Relaxed crystal structures

AgZnGaS3 (Cm), relaxed in HSE06:
{"group": "Cm", "cell": {"a": 12.995, "b": 3.823, "c": 5.684, "beta": 115.83}, "sites": [["Ag", "2a", 0, 0, 0], ["Zn", "2a", 0.3325, 0, 0.3176], ["Ga", "2a", 0.6639, 0, 0.667], ["S", "2a", 0.1775, 0, 0.4419], ["S", "2a", 0.4993, 0, 0.7004], ["S", "2a", 0.818, 0, 0.0673]]}

RbYZnTe3 (Cmcm), relaxed in HSE06:
{"group": "Cmcm", "cell": {"a": 4.408, "b": 16.496, "c": 11.691}, "sites": [["Rb", "4c", 0, 0.2501, 0.25], ["Y", "4a", 0, 0, 0], ["Zn", "4c", 0, 0.5348, 0.25], ["Te", "4c", 0, 0.9351, 0.25], ["Te", "8f", 0, 0.3771, 0.5609]]}

Mg4ZnSe5 (R3m), relaxed in HSE06:
{"group": "R3m", "cell": {"a": 4.172, "c": 51.212}, "sites": [["Mg", "3a", 0, 0, 0], ["Mg", "3a", 0, 0, 0.1982], ["Mg", "3a", 0, 0, 0.401], ["Mg", "3a", 0, 0, 0.5991], ["Zn", "3a", 0, 0, 0.7994], ["Se", "3a", 0, 0, 0.1478], ["Se", "3a", 0, 0, 0.3506], ["Se", "3a", 0, 0, 0.5488], ["Se", "3a", 0, 0, 0.7512], ["Se", "3a", 0, 0, 0.9497]]}

Mg4ZnSe5 (Cmc21), relaxed in HSE06:
{"group": "Cmc2_1", "cell": {"a": 20.947, "b": 7.258, "c": 6.767}, "sites": [["Zn", "4a", 0, 0.3362, 0], ["Mg", "8b", 0.1982, 0.3342, 0.0006], ["Mg", "8b", 0.4023, 0.3314, -0.0003], ["Se", "4a", 0, 0.3453, 0.3673], ["Se", "8b", 0.2, 0.3299, 0.3812], ["Se", "8b", 0.4039, 0.3304, 0.3815]]}
